Relaxed point defects in Mg2Al2Se3S2 (P-3m1)

Each is one defect in a periodic cell, named by the atoms that it adds and removes. Nearby atoms may have rearranged, and its site needn't be the most stable one. Unless it was free, the lattice is the bulk crystal's, which may come from another functional.

Cl in place of one S atom (Al14ClMg14S13Se21, charge +1), relaxed in HSE06:
63
Lattice="7.6287 6.6066 0 -1.9072 9.91 0 0 0 15.6836" pbc="T T T"
Se 3.771 6.578 0.03
Se -0.002 6.658 0.031
Se 1.956 9.891 0.029
Mg 0.004 2.199 1.61
Mg 1.89 5.499 1.642
Mg 5.72 5.489 1.612
Mg 0.011 8.826 1.643
Mg 3.831 8.792 1.642
Mg 1.925 12.112 1.611
Mg 5.716 12.122 1.611
S -0.013 4.397 2.884
S 3.808 4.394 2.888
S 1.912 7.705 2.91
S 5.737 7.693 2.884
S 0.01 11.024 2.885
S 3.829 11.004 2.888
S 5.725 14.323 2.889
Al 0.009 4.402 5.05
Al 5.731 7.703 5.05
Al 3.816 4.396 5.052
Al 1.916 7.704 5.07
Al 0.01 11.006 5.05
Al 3.83 11.004 5.052
Al 5.73 14.32 5.053
Se 0.005 2.201 6.114
Se 1.908 5.5 6.123
Se 5.717 5.504 6.112
Se 0.002 8.812 6.125
Se 3.824 8.806 6.123
Se 1.914 12.105 6.112
Se 5.729 12.117 6.111
Se 0 4.434 9.534
Se 5.689 7.698 9.533
Se 0.02 10.998 9.537
Se 3.813 4.407 9.561
Se 1.907 7.709 9.563
Se 3.811 11.015 9.557
Se 5.717 14.313 9.562
Al -0.01 2.206 10.414
Al 1.912 5.516 10.633
Al 5.714 5.5 10.63
Al -0.009 8.798 10.633
Al 3.794 8.824 10.634
Al 1.91 12.123 10.63
Al 5.703 12.119 10.631
Cl -0.003 2.207 12.604
S 1.888 5.49 12.792
S 5.73 5.536 12.789
S -0.011 8.839 12.792
S 3.837 8.805 12.793
S 1.878 12.114 12.789
S 5.739 12.094 12.79
Mg 3.819 4.406 14.091
Mg 1.905 7.711 14.087
Mg 3.812 11.02 14.089
Mg 5.716 14.313 14.092
Mg 0.001 4.537 14.21
Mg 5.605 7.645 14.213
Mg 0.112 10.947 14.212
Se 0 0.029 15.636
Se 1.881 3.285 15.635
Se 5.751 9.895 15.633
Se 3.816 13.214 15.672

Cl in place of one S atom (Al14ClMg14S13Se21, charge -1), loosely relaxed in HSE06:
63
Lattice="7.6287 6.6066 0 -1.9072 9.91 0 0 0 15.6836" pbc="T T T"
Se -0.005 0.034 0.025
Se 3.786 6.6 0.018
Se -0.003 6.663 0.023
Se 1.936 9.903 0.011
Mg 0.002 2.215 1.589
Mg 1.891 5.514 1.585
Mg 5.713 5.506 1.577
Mg 0.005 8.837 1.604
Mg 3.822 8.804 1.589
Mg 1.92 12.126 1.562
Mg 5.716 12.133 1.559
S -0.009 4.415 2.884
S 3.803 4.412 2.881
S 1.905 7.715 2.9
S 5.727 7.713 2.889
S 0.014 11.036 2.892
S 3.826 11.017 2.87
S 5.719 14.327 2.886
Al 0.013 4.415 5.047
Al 3.822 4.412 5.043
Al 3.823 11.02 5.031
Al 5.723 14.332 5.047
Al 1.916 7.715 5.06
Al 5.731 7.718 5.05
Al 0.011 11.02 5.052
Se 0.005 2.218 6.119
Se 1.914 5.512 6.124
Se 5.716 5.519 6.12
Se 0.001 8.819 6.12
Se 3.82 8.827 6.116
Se 1.917 12.124 6.112
Se 5.724 12.124 6.104
Se 5.466 7.748 9.36
Se 0.275 11.046 9.371
Se 5.722 14.104 9.471
Se 3.829 10.99 9.602
Se 0.071 4.117 9.747
Se 3.959 4.533 9.689
Se 1.69 7.701 9.705
Al 0.005 1.529 10.487
Al 1.917 5.46 10.598
Al 6.178 5.79 10.642
Al 3.642 8.751 10.568
Al -0.477 9.084 10.645
Al 5.819 11.96 10.603
Al 1.983 12.237 10.578
Cl -0.009 2.21 12.735
S 1.884 5.482 12.803
S 5.725 5.545 12.794
S 3.852 8.805 12.758
S -0.002 8.854 12.793
S 1.862 12.1 12.768
S 5.729 12.117 12.789
Mg 3.813 4.402 13.999
Mg 1.921 7.714 13.984
Mg 3.801 11.021 14.008
Mg 5.72 14.363 14.026
Mg -0.01 4.53 14.137
Mg 5.652 7.655 14.135
Mg 0.054 10.959 14.142
Se 5.735 9.903 15.647
Se 1.887 3.296 15.657
Se 3.814 13.23 15.662

Cl in place of one S atom (Al14ClMg14S13Se21, atomic moments summing to 0.3 μB), loosely relaxed in HSE06:
63
Lattice="7.6287 6.6066 0 -1.9072 9.91 0 0 0 15.6836" pbc="T T T"
Se 3.776 6.601 0.013
Se 0.001 6.673 0.019
Se 1.944 9.905 0.014
Mg 0.003 2.213 1.589
Mg 1.89 5.513 1.606
Mg 5.715 5.505 1.585
Mg 0.008 8.837 1.618
Mg 3.827 8.804 1.61
Mg 1.923 12.127 1.579
Mg 5.718 12.135 1.578
S -0.011 4.411 2.879
S 3.806 4.41 2.876
S 1.91 7.714 2.894
S 5.734 7.708 2.878
S 0.011 11.036 2.879
S 3.829 11.018 2.871
S 5.72 14.331 2.878
Al 0.012 4.408 5.042
Al 3.82 4.403 5.038
Al 5.731 7.712 5.041
Al 0.011 11.013 5.041
Al 3.828 11.013 5.034
Al 5.729 14.325 5.04
Al 1.917 7.712 5.054
Se 0.006 2.208 6.107
Se 1.913 5.508 6.111
Se 5.719 5.512 6.104
Se 0.002 8.817 6.113
Se 3.822 8.817 6.112
Se 1.916 12.114 6.103
Se 5.727 12.121 6.1
Se 5.52 7.693 9.432
Se 0.21 11.016 9.427
Se 5.724 14.237 9.547
Se 3.855 4.451 9.592
Se 1.794 7.664 9.607
Se 3.843 11.003 9.562
Se 0.037 4.192 9.668
Al 0.002 1.758 10.49
Al 1.885 5.45 10.631
Al 5.833 5.591 10.599
Al 3.697 8.788 10.589
Al -0.149 8.913 10.607
Al 5.783 12.02 10.612
Al 1.979 12.166 10.602
Cl -0.008 2.239 12.715
S 1.888 5.498 12.809
S 5.732 5.562 12.776
S 3.845 8.816 12.764
S -0.015 8.872 12.784
S 1.875 12.118 12.775
S 5.733 12.123 12.785
Mg 3.823 4.417 14.042
Mg 1.909 7.733 14.027
Mg 3.809 11.03 14.044
Mg 5.716 14.351 14.047
Mg -0.009 4.544 14.172
Mg 5.634 7.666 14.169
Mg 0.077 10.971 14.175
Se 1.89 3.303 15.644
Se 5.735 9.91 15.641
Se -0.003 0.032 15.673
Se 3.817 13.23 15.661

Sb in place of one Mg atom (Al14Mg13S14SbSe21, charge +3), loosely relaxed in r2SCAN+rVV10:
63
Lattice="7.6287 6.6066 0 -1.9072 9.91 0 0 0 15.6836" pbc="T T T"
Se 0.013 0.068 0.106
Se 1.848 3.276 0.111
Se 5.763 9.884 0.114
Sb 0.003 2.2 1.6
Mg 5.69 5.415 1.618
Mg 1.957 5.576 1.621
Mg 0.044 8.735 1.614
Mg 3.742 8.813 1.616
Mg 1.997 12.112 1.626
Mg 5.672 12.183 1.63
S -0.001 4.396 2.945
S 3.797 4.398 2.933
S 5.734 7.7 2.943
S 0.001 11.009 2.943
S 3.832 10.994 2.936
S 5.737 14.332 2.931
S 1.92 7.714 2.958
Al 3.82 4.4 5.114
Al 1.916 7.709 5.141
Al 3.827 11.007 5.116
Al 5.728 14.316 5.113
Al 0.004 4.398 5.176
Al 5.731 7.711 5.175
Al 0.004 11.008 5.175
Se 0.004 2.201 6.193
Se 1.909 5.504 6.18
Se 5.722 5.506 6.173
Se 0 8.809 6.185
Se 3.82 8.811 6.189
Se 1.913 12.109 6.172
Se 5.724 12.119 6.178
Se 0.016 4.394 9.533
Se 3.82 4.43 9.509
Se 1.904 7.71 9.534
Se 5.723 7.733 9.533
Se -0.023 11.004 9.534
Se 3.787 11.005 9.504
Se 5.735 14.3 9.508
Al 5.74 5.517 10.539
Al 1.883 12.134 10.537
Al 5.706 12.092 10.536
Al -0.006 2.208 10.618
Al 1.909 5.514 10.589
Al -0.008 8.804 10.591
Al 3.799 8.817 10.587
S 5.847 5.543 12.729
S 5.672 11.994 12.725
S 1.817 12.213 12.726
S -0.005 2.212 12.811
S 1.934 5.519 12.779
S -0.014 8.78 12.781
S 3.781 8.835 12.776
Mg 3.948 4.528 13.901
Mg 3.64 11.071 13.905
Mg 5.747 14.14 13.905
Mg 0.015 4.447 13.965
Mg 5.674 7.72 13.967
Mg 0.017 10.98 13.964
Mg 1.903 7.71 14.059
Se 3.806 13.202 15.616
Se -0.031 6.597 15.68
Se 3.841 6.586 15.678
Se 1.918 9.937 15.678

Sb in place of one Mg atom (Al32Mg31S32SbSe48, charge +1), relaxed in r2SCAN+rVV10:
144
Lattice="15.2574 0 0 7.6287 13.2133 0 0 0 15.6836" pbc="T T T"
Se 3.807 0.004 0.005
Se 7.633 0 0.002
Se 11.454 0.004 0.004
Se 15.262 6.595 0.005
Se 13.351 9.908 0.003
Se 17.168 9.908 0.002
Mg 3.892 2.198 1.614
Mg 7.632 2.203 1.601
Mg 11.372 2.201 1.613
Sb 15.26 2.2 1.586
Mg 5.732 5.507 1.606
Mg 9.534 5.508 1.607
Mg 13.321 5.569 1.615
Mg 17.204 5.565 1.615
Mg 7.631 8.8 1.606
Mg 11.444 8.807 1.601
Mg 15.262 8.816 1.607
Mg 19.077 8.806 1.6
Mg 9.574 12.049 1.614
Mg 13.361 12.106 1.606
Mg 17.16 12.107 1.607
Mg 20.942 12.05 1.615
S 5.751 1.091 2.924
S 9.513 1.092 2.923
S 3.815 4.399 2.919
S 7.633 4.402 2.908
S 11.453 4.401 2.919
S 5.723 7.707 2.909
S 9.541 7.708 2.908
S 13.348 7.734 2.924
S 17.174 7.732 2.923
S 7.63 11.016 2.919
S 11.466 10.993 2.923
S 15.26 11.01 2.917
S 19.055 10.991 2.923
S 2.058 1.018 2.982
S 13.209 1.02 2.98
S 15.263 4.568 2.982
Al 1.937 1.082 5.149
Al 5.726 1.099 5.089
Al 9.536 1.099 5.088
Al 13.326 1.081 5.147
Al 3.823 4.402 5.086
Al 7.63 4.398 5.073
Al 11.441 4.405 5.086
Al 15.262 4.433 5.149
Al 5.722 7.706 5.074
Al 9.542 7.708 5.074
Al 13.353 7.707 5.089
Al 17.169 7.707 5.089
Al 7.632 11.002 5.085
Al 11.447 11.004 5.089
Al 15.26 11.008 5.081
Al 19.072 11.007 5.089
Se 3.835 2.211 6.189
Se 7.631 2.2 6.161
Se 11.428 2.213 6.186
Se 15.259 2.199 6.16
Se 5.73 5.505 6.151
Se 9.53 5.507 6.15
Se 13.332 5.511 6.187
Se 17.191 5.511 6.187
Se 7.63 8.798 6.151
Se 11.445 8.804 6.162
Se 15.261 8.807 6.16
Se 19.076 8.805 6.16
Se 9.537 12.086 6.186
Se 13.354 12.109 6.158
Se 17.165 12.109 6.16
Se 20.984 12.085 6.187
Se 1.907 1.104 9.546
Se 5.723 1.1 9.532
Se 9.539 1.102 9.533
Se 13.357 1.104 9.546
Se 3.816 4.404 9.524
Se 7.633 4.4 9.512
Se 11.448 4.405 9.526
Se 15.26 4.402 9.544
Se 5.72 7.711 9.513
Se 9.543 7.713 9.511
Se 13.354 7.709 9.533
Se 17.167 7.709 9.534
Se 7.63 11.014 9.524
Se 11.447 11.013 9.534
Se 15.261 11.012 9.534
Se 19.073 11.014 9.532
Al 3.821 2.205 10.605
Al 7.631 2.204 10.604
Al 11.443 2.205 10.604
Al 15.26 2.204 10.629
Al 5.728 5.507 10.579
Al 9.535 5.51 10.579
Al 13.35 5.509 10.604
Al 17.171 5.507 10.604
Al 7.631 8.806 10.579
Al 11.444 8.809 10.605
Al 15.26 8.81 10.61
Al 19.076 8.81 10.604
Al 9.537 12.108 10.603
Al 13.354 12.112 10.61
Al 17.166 12.113 10.61
Al 20.981 12.108 10.604
S 5.753 5.522 12.745
S 9.507 5.522 12.745
S 7.631 8.773 12.745
S 3.825 2.211 12.774
S 7.629 2.208 12.769
S 11.435 2.214 12.772
S 15.259 2.201 12.799
S 13.339 5.505 12.773
S 17.183 5.506 12.773
S 11.44 8.804 12.77
S 15.261 8.804 12.775
S 19.08 8.805 12.769
S 9.532 12.096 12.771
S 13.349 12.112 12.775
S 17.168 12.114 12.775
S 20.986 12.099 12.773
Mg 1.939 1.08 14.041
Mg 13.32 1.084 14.041
Mg 3.885 4.441 14.019
Mg 11.377 4.444 14.018
Mg 15.262 4.439 14.042
Mg 7.63 10.933 14.018
Mg 5.732 1.096 14.08
Mg 9.528 1.097 14.079
Mg 7.631 4.408 14.073
Mg 5.727 7.705 14.074
Mg 9.535 7.705 14.073
Mg 13.353 7.715 14.08
Mg 17.17 7.716 14.08
Mg 11.453 11.004 14.08
Mg 15.26 11.01 14.08
Mg 19.066 11.005 14.079
Se 1.947 3.321 15.681
Se 5.723 3.311 15.674
Se 9.539 3.311 15.672
Se 13.313 3.323 15.68
Se 3.823 6.599 15.673
Se 7.632 6.605 15.677
Se 11.44 6.6 15.674
Se 5.733 9.907 15.674
Se 9.53 9.906 15.674
Se 7.63 13.168 15.678

Sb in place of one Mg atom (Al32Mg31S32SbSe48, charge +2, atomic moments summing to 0.6 μB), relaxed in r2SCAN+rVV10:
144
Lattice="15.2574 0 0 7.6287 13.2133 0 0 0 15.6836" pbc="T T T"
Se 0.004 0 0.02
Se 13.354 3.305 0.021
Se 17.159 3.301 0.017
Sb 15.257 2.201 1.541
Mg 3.902 2.2 1.588
Mg 7.629 2.199 1.578
Mg 11.355 2.202 1.59
Mg 5.729 5.51 1.579
Mg 9.528 5.509 1.581
Mg 13.309 5.584 1.591
Mg 17.208 5.582 1.588
Mg 7.63 8.8 1.581
Mg 11.449 8.811 1.581
Mg 15.26 8.824 1.585
Mg 19.069 8.81 1.578
Mg 9.583 12.036 1.591
Mg 20.934 12.036 1.591
Mg 13.364 12.105 1.585
Mg 17.153 12.107 1.586
S 1.981 1.058 2.935
S 5.736 1.089 2.904
S 9.521 1.09 2.905
S 13.276 1.058 2.935
S 3.803 4.397 2.886
S 7.629 4.398 2.874
S 11.455 4.399 2.888
S 15.258 4.489 2.935
S 5.716 7.711 2.874
S 9.545 7.711 2.874
S 13.357 7.728 2.906
S 17.162 7.727 2.904
S 7.629 11.023 2.888
S 11.464 11.004 2.906
S 15.259 11.012 2.9
S 19.054 11.004 2.904
Al 7.628 4.401 5.041
Al 5.72 7.706 5.041
Al 9.537 7.705 5.041
Al 1.924 1.088 5.126
Al 5.731 1.093 5.072
Al 9.526 1.094 5.072
Al 13.333 1.088 5.126
Al 3.82 4.405 5.053
Al 11.436 4.406 5.055
Al 15.257 4.422 5.126
Al 13.35 7.718 5.075
Al 17.165 7.718 5.072
Al 7.628 11.001 5.055
Al 11.454 11.003 5.074
Al 15.258 11.009 5.065
Al 19.062 11.003 5.072
Se 3.826 2.208 6.144
Se 7.628 2.209 6.136
Se 11.431 2.208 6.144
Se 15.257 2.199 6.136
Se 5.724 5.505 6.115
Se 9.531 5.505 6.115
Se 13.336 5.51 6.145
Se 17.177 5.51 6.143
Se 7.628 8.801 6.114
Se 11.434 8.802 6.137
Se 15.258 8.809 6.147
Se 19.08 8.802 6.136
Se 9.535 12.094 6.145
Se 13.352 12.109 6.147
Se 17.163 12.109 6.146
Se 20.979 12.094 6.145
Se 1.9 1.107 9.533
Se 5.718 1.102 9.517
Se 9.539 1.102 9.515
Se 13.358 1.108 9.533
Se 3.809 4.404 9.502
Se 7.629 4.391 9.461
Se 11.449 4.403 9.501
Se 15.258 4.399 9.534
Se 5.709 7.718 9.461
Se 9.55 7.718 9.462
Se 13.355 7.708 9.517
Se 17.163 7.708 9.516
Se 7.63 11.019 9.502
Se 11.443 11.016 9.516
Se 15.259 11.014 9.516
Se 19.074 11.017 9.516
Al 5.734 5.515 10.521
Al 9.524 5.514 10.521
Al 7.629 8.797 10.521
Al 3.818 2.208 10.583
Al 7.629 2.207 10.579
Al 11.439 2.208 10.583
Al 15.257 2.204 10.619
Al 13.345 5.51 10.584
Al 17.17 5.51 10.583
Al 11.442 8.809 10.579
Al 15.259 8.814 10.59
Al 19.075 8.81 10.579
Al 9.535 12.109 10.584
Al 13.352 12.113 10.589
Al 17.164 12.114 10.59
Al 20.981 12.11 10.584
S 7.627 2.208 12.745
S 5.776 5.538 12.689
S 9.478 5.537 12.688
S 7.628 8.744 12.688
S 11.437 8.805 12.746
S 19.077 8.807 12.745
S 3.822 2.228 12.757
S 11.431 2.228 12.757
S 15.256 2.202 12.796
S 13.321 5.5 12.758
S 17.191 5.503 12.757
S 15.257 8.803 12.756
S 9.519 12.089 12.758
S 13.345 12.115 12.756
S 17.169 12.115 12.757
S 20.997 12.092 12.758
Mg 3.933 4.474 13.943
Mg 11.321 4.472 13.942
Mg 7.628 10.872 13.943
Mg 1.955 1.073 13.994
Mg 13.301 1.075 13.993
Mg 7.626 4.407 14.036
Mg 15.258 4.462 13.994
Mg 5.725 7.706 14.035
Mg 9.531 7.705 14.033
Mg 5.733 1.097 14.054
Mg 9.522 1.096 14.054
Mg 13.349 7.721 14.053
Mg 17.166 7.723 14.054
Mg 11.456 11.002 14.053
Mg 15.257 11.011 14.053
Mg 19.062 11.004 14.054
Se 5.705 3.317 15.64
Se 9.551 3.319 15.64
Se 3.818 6.586 15.638
Se 7.63 6.607 15.64
Se 11.439 6.587 15.64
Se 5.743 9.915 15.641
Se 9.518 9.915 15.64
Se 3.797 0.009 15.671
Se 7.629 0.005 15.668
Se 11.464 0.011 15.671
Se 15.257 6.587 15.672
Se 13.346 9.907 15.668
Se 17.17 9.91 15.668

Sb in place of one Mg atom (Al14Mg13S14SbSe21, charge +3), relaxed in HSE06:
63
Lattice="7.6287 6.6066 0 -1.9072 9.91 0 0 0 15.6836" pbc="T T T"
Se 0.008 0.08 0.116
Se 1.842 3.264 0.118
Se 5.776 9.881 0.116
Sb -0.001 2.203 1.592
Mg 5.687 5.412 1.609
Mg 1.953 5.574 1.605
Mg 0.045 8.736 1.599
Mg 3.743 8.812 1.601
Mg 2.003 12.115 1.617
Mg 5.669 12.185 1.618
S -0.003 4.376 2.923
S 3.792 4.4 2.908
S 1.919 7.712 2.93
S 5.754 7.709 2.919
S -0.019 11.021 2.914
S 3.833 10.988 2.912
S 5.74 14.336 2.907
Al 3.819 4.4 5.082
Al 1.919 7.707 5.109
Al 5.741 7.709 5.148
Al 0.001 11.015 5.143
Al 3.828 11.006 5.086
Al 5.732 14.315 5.082
Al 0.005 4.39 5.152
Se 1.91 5.502 6.148
Se 5.723 5.5 6.14
Se 0.003 8.811 6.147
Se 1.915 12.111 6.14
Se 5.724 12.118 6.145
Se 0.006 2.2 6.182
Se 3.825 8.809 6.152
Se 3.818 4.431 9.543
Se 3.786 11.006 9.538
Se 5.734 14.302 9.541
Se 0.015 4.395 9.561
Se 1.902 7.711 9.573
Se 5.721 7.735 9.563
Se -0.027 11.005 9.564
Al -0.009 2.21 10.641
Al 1.905 5.514 10.619
Al 5.74 5.521 10.567
Al -0.011 8.807 10.62
Al 3.799 8.818 10.617
Al 1.878 12.134 10.566
Al 5.706 12.091 10.563
S 5.673 11.973 12.747
S -0.004 2.212 12.828
S 1.939 5.52 12.805
S 5.866 5.55 12.752
S -0.016 8.777 12.807
S 3.78 8.838 12.803
S 1.801 12.223 12.751
Mg 3.963 4.538 13.906
Mg 3.626 11.078 13.911
Mg 5.751 14.121 13.911
Mg 0.021 4.444 13.977
Mg 5.675 7.724 13.978
Mg 0.012 10.977 13.975
Mg 1.903 7.712 14.078
Se 3.808 13.204 15.612
Se -0.035 6.592 15.682
Se 3.844 6.583 15.68
Se 1.917 9.946 15.682

Sb in place of one Mg atom (Al14Mg13S14SbSe21, charge +2, atomic moments summing to 0.6 μB), relaxed in HSE06:
63
Lattice="7.6287 6.6066 0 -1.9072 9.91 0 0 0 15.6836" pbc="T T T"
Se 0.001 0.015 0.047
Se 1.896 3.29 0.047
Se 5.726 9.906 0.049
Sb 0.003 2.2 1.56
Mg 5.684 5.439 1.613
Mg 1.949 5.557 1.61
Mg 0.033 8.747 1.607
Mg 3.752 8.813 1.606
Mg 1.99 12.104 1.615
Mg 5.692 12.176 1.618
S 3.796 4.383 2.907
S 0.007 4.465 2.935
S 1.913 7.707 2.926
S 5.67 7.674 2.933
S 0.065 10.977 2.929
S 3.848 10.995 2.908
S 5.723 14.342 2.907
Al 0.01 4.415 5.131
Al 3.823 4.398 5.078
Al 1.917 7.706 5.099
Al 5.719 7.699 5.129
Al 0.021 11.002 5.125
Al 3.825 11.009 5.079
Al 5.729 14.313 5.078
Se 0.005 2.2 6.137
Se 5.723 5.495 6.148
Se 1.919 12.115 6.149
Se 5.718 12.118 6.149
Se 1.922 5.506 6.154
Se -0.001 8.802 6.153
Se 3.815 8.816 6.155
Se 3.814 4.422 9.545
Se 3.794 11.01 9.542
Se 5.726 14.309 9.544
Se 0.008 4.399 9.559
Se 1.902 7.71 9.565
Se 5.721 7.727 9.561
Se -0.021 11.01 9.561
Al -0.01 2.21 10.638
Al 1.903 5.512 10.618
Al 5.728 5.517 10.585
Al -0.011 8.809 10.618
Al 3.801 8.817 10.617
Al 1.885 12.128 10.583
Al 5.708 12.102 10.58
S -0.004 2.21 12.817
S 1.928 5.518 12.796
S 5.815 5.535 12.761
S -0.012 8.787 12.795
S 3.789 8.831 12.794
S 5.685 12.024 12.757
S 1.838 12.188 12.76
Mg 0.012 4.438 14.003
Mg 3.916 4.498 13.96
Mg 5.683 7.717 14.005
Mg 0.012 10.985 14.002
Mg 3.683 11.058 13.964
Mg 5.743 14.183 13.963
Mg 1.904 7.712 14.076
Se 3.813 13.212 15.635
Se -0.018 6.596 15.679
Se 3.83 6.595 15.679
Se 1.908 9.932 15.679

Sb in place of one Mg atom (Al14Mg13S14SbSe21, charge +1), loosely relaxed in HSE06:
63
Lattice="7.6287 6.6066 0 -1.9072 9.91 0 0 0 15.6836" pbc="T T T"
Sb 0.01 2.195 1.562
Mg 1.949 5.537 1.594
Mg 5.679 5.46 1.598
Mg 0.019 8.755 1.598
Mg 3.755 8.817 1.594
Mg 1.984 12.097 1.596
Mg 5.709 12.172 1.599
S 3.799 4.365 2.896
S 0.013 4.545 2.937
S 5.591 7.643 2.936
S 1.904 7.696 2.904
S 0.142 10.94 2.932
S 3.866 11.001 2.895
S 5.704 14.351 2.897
Al 0.015 4.423 5.103
Al 3.82 4.391 5.062
Al 1.908 7.706 5.069
Al 5.707 7.702 5.103
Al 0.025 10.994 5.097
Al 3.823 11.009 5.061
Al 5.726 14.317 5.062
Se 0.006 2.201 6.11
Se 1.928 5.51 6.143
Se 5.716 5.497 6.133
Se -0.004 8.796 6.148
Se 3.802 8.818 6.141
Se 1.917 12.109 6.144
Se 5.719 12.12 6.134
Se 0.004 4.399 9.541
Se 3.818 4.413 9.535
Se 1.903 7.709 9.544
Se 5.72 7.721 9.54
Se -0.013 11.01 9.536
Se 3.799 11.013 9.531
Se 5.722 14.309 9.533
Al -0.007 2.205 10.617
Al 1.903 5.509 10.603
Al 5.722 5.516 10.586
Al -0.01 8.811 10.601
Al 3.803 8.816 10.601
Al 1.89 12.12 10.586
Al 5.711 12.106 10.581
S 5.701 12.068 12.749
S -0.004 2.208 12.788
S 1.918 5.516 12.77
S 5.77 5.52 12.753
S -0.003 8.795 12.768
S 3.799 8.817 12.769
S 1.876 12.149 12.754
Mg 0.007 4.426 14.024
Mg 3.872 4.459 14
Mg 5.698 7.712 14.027
Mg 0.006 10.993 14.02
Mg 3.741 11.034 14.006
Mg 5.739 14.238 14.001
Mg 1.906 7.71 14.067
Se 3.819 13.217 15.641
Se 1.938 3.303 15.667
Se 0 6.593 15.669
Se 3.822 6.608 15.668
Se 1.894 9.922 15.666
Se 5.697 9.917 15.679
Se 5.717 16.485 15.67

Fe in place of one Mg atom (Al14FeMg13S14Se21, atomic moments summing to 3.7 μB), relaxed in r2SCAN+rVV10:
63
Lattice="7.6287 6.6066 0 -1.9072 9.91 0 0 0 15.6836" pbc="T T T"
Se 0.002 0.034 0.027
Se 1.89 3.294 0.015
Se -0.003 6.621 0.005
Se 3.815 6.6 0.001
Se 5.737 9.9 0.017
Fe -0.012 2.178 1.598
Mg 1.904 5.496 1.594
Mg 5.731 5.519 1.609
Mg 0.012 8.825 1.61
Mg 3.821 8.807 1.594
Mg 1.903 12.122 1.598
Mg 5.722 12.105 1.595
S 0 4.35 2.878
S 3.825 4.42 2.905
S 1.913 7.701 2.905
S 5.759 7.747 2.883
S -0.023 11.046 2.886
S 3.809 11.011 2.903
S 5.735 14.305 2.904
Al 0.01 4.386 5.049
Al 0.006 11.002 5.049
Al 3.821 4.4 5.069
Al 1.914 7.706 5.069
Al 5.747 7.701 5.051
Al 3.816 11.005 5.066
Al 5.732 14.313 5.069
Se 1.904 5.503 6.137
Se 5.722 5.504 6.141
Se 0.004 8.807 6.146
Se 3.829 8.797 6.132
Se 1.905 12.11 6.14
Se 5.729 12.106 6.128
Se 0.011 2.199 6.15
Se -0.003 4.406 9.536
Se 3.808 4.408 9.54
Se 1.899 7.71 9.541
Se 5.714 7.708 9.538
Se -0.005 11.01 9.537
Se 3.808 11.011 9.535
Se 5.716 14.317 9.541
Al -0.01 2.205 10.612
Al 1.896 5.509 10.619
Al 5.712 5.511 10.62
Al -0.012 8.814 10.621
Al 3.803 8.813 10.617
Al 1.896 12.117 10.614
Al 5.711 12.113 10.613
S -0.004 2.204 12.775
S 1.9 5.508 12.783
S 5.728 5.515 12.784
S -0.006 8.817 12.786
S 3.81 8.817 12.78
S 1.901 12.122 12.777
S 5.72 12.104 12.776
Mg -0.001 4.403 14.096
Mg 3.812 4.409 14.086
Mg 1.907 7.713 14.091
Mg 5.717 7.717 14.087
Mg 0 11.024 14.086
Mg 3.811 11.018 14.089
Mg 5.722 14.305 14.081
Se 1.91 9.916 15.682
Se 3.817 13.225 15.68

Fe in place of one Mg atom (Al14FeMg13S14Se21, charge +2, atomic moments summing to 3.8 μB), loosely relaxed in r2SCAN+rVV10:
63
Lattice="7.6287 6.6066 0 -1.9072 9.91 0 0 0 15.6836" pbc="T T T"
Se -0.047 6.623 0
Se 3.806 6.582 -0.002
Se 1.91 9.949 0.014
Se 5.751 9.886 0.039
Se 0.007 0.177 0.115
Se 1.778 3.236 0.098
Fe -0.066 2.248 1.51
Mg 1.869 5.531 1.662
Mg 5.687 5.52 1.687
Mg 0.024 8.847 1.698
Mg 3.776 8.805 1.657
Mg 1.901 12.112 1.695
Mg 5.692 12.153 1.658
S -0.029 4.309 2.882
S 3.788 4.422 2.916
S 1.9 7.703 2.935
S 5.779 7.773 2.891
S 3.806 11.009 2.912
S -0.058 11.064 2.928
S 5.725 14.339 2.915
Al 0.002 4.369 5.084
Al 3.821 4.399 5.095
Al 1.914 7.699 5.116
Al 5.75 7.72 5.09
Al 0.006 11.015 5.11
Al 3.819 11.009 5.093
Al 5.734 14.315 5.096
Se 1.897 5.487 6.142
Se 5.724 5.514 6.139
Se 3.826 8.804 6.147
Se 5.731 12.107 6.135
Se 0.002 2.201 6.185
Se 0.006 8.81 6.161
Se 1.917 12.113 6.16
Se 0.021 4.394 9.527
Se 3.831 4.412 9.536
Se 5.729 7.714 9.533
Se 0.005 11 9.547
Se 3.802 11.002 9.508
Se 5.736 14.3 9.516
Se 1.91 7.697 9.552
Al 5.717 12.089 10.547
Al 0.003 2.201 10.601
Al 1.913 5.497 10.606
Al 5.745 5.511 10.572
Al -0.004 8.799 10.603
Al 3.814 8.812 10.591
Al 1.907 12.118 10.583
S 5.707 12.006 12.729
S 0.02 2.192 12.783
S 1.936 5.494 12.792
S 5.831 5.533 12.757
S -0.004 8.775 12.789
S 3.793 8.805 12.772
S 1.9 12.156 12.769
Mg 3.93 4.473 13.949
Mg 5.746 14.156 13.932
Mg 0.012 4.412 13.995
Mg 5.7 7.722 13.991
Mg 0.039 10.987 13.99
Mg 3.762 11.011 14.011
Mg 1.911 7.702 14.07
Se 3.811 13.269 15.656
